Relaxed structures: Hf2Co2Zn

In Hf2Co2Zn, a fraction x of the Hf atoms was replaced by Zr. Every composition used one cell of 10 atoms with 4 of these sites, and the atoms and the lattice relaxed.

Zr2Co2Zn (C2/m), relaxed in r2SCAN (VASP):
{"group": "C2/m", "cell": {"a": 6.599, "b": 7.372, "c": 4.071, "beta": 128.06}, "sites": [["Co", "4i", 0.2239, 0.5, 0.7241], ["Zn", "2c", 0, 0, 0.5], ["Zr", "4g", 0, 0.2927, 0]]}
